Orthorhombic Fe3In2B2 from first principles

Fe3In2B2 was modelled from Fe3Al2B2 (Cmmm; itself a constructed crystal) by replacing Al by In.

PBEsol: plane-wave DFT (VASP), gave the structure
MACE-MPA-0: machine-learned potential, relaxed for itself
r2SCAN: meta-GGA DFT (VASP), at the PBEsol geometry

Computing times, on virtual CPUs of a shared AMD EPYC server
Method | k-points | One run
PBEsol (VASP) | 13×12×12 | not given
r2SCAN (VASP) | 13×12×12 | not given
MACE-MPA-0 | n/a | under 1 s on 1 CPU
PBEsol+DMFT (w2dynamics) | 12×12×12 | 12 min on 8 CPUs
One run is the wall time to compute the 7-atom cell from scratch, at fixed geometry with those k-points, plus any analysis of its bands, orbitals and charges, which differs between methods. DMFT's k-points and times are for primitive cells, which can have fewer atoms, and one run covers its bands and all the iterations of its loop.

The density of states is a broadened average over interpolated bands, and can be 20% or more from the value at the Fermi level itself. Bulk Fe3In2B2 was computed with parallel spins. At its relaxed geometry under PBEsol, one antiparallel start ends about 40 meV per magnetic atom higher, and no other order was tried.

Property | PBEsol | MACE-MPA-0 | r2SCAN
Formation energy (eV/atom) | −0.053 | −0.012 | n/a
Spin moment per atom (μB) | 0.58 | n/a | 0.77
Volume per atom (Å³) | 11.72 | 12.18 | n/a
Bulk modulus (GPa) | n/a | 121 | n/a
Density of states at E_F (states/eV per atom) | 0.74 | n/a | 0.42

It has no band gap in PBEsol, and the states at the Fermi level are mainly Fe d. Dynamical mean-field theory (PBEsol+DMFT in w2dynamics; U = 6.6 eV and J = 0.82 eV on Fe d) describes the paramagnet at 600 K. Such results depend on U and J. The paramagnet is a metal whose quasiparticles are damped, so its mass enhancement is rough. It has a mass enhancement of 3.4 and unscreened d moments of up to 2.0 μB.

At 0 K, MACE-MPA-0 finds it unstable, with imaginary vibration in a supercell of 28 atoms (down to 27i cm⁻¹).

The crystal is orthorhombic, Cmmm (No. 65), with a = 2.919 Å, b = 19.675 Å, c = 2.857 Å. Its sites are B 4j (0, 0.2744, 1/2); In 4j (0, 0.4048, 1/2); Fe 2a (0, 0, 0), 4i (0, 0.1956, 0).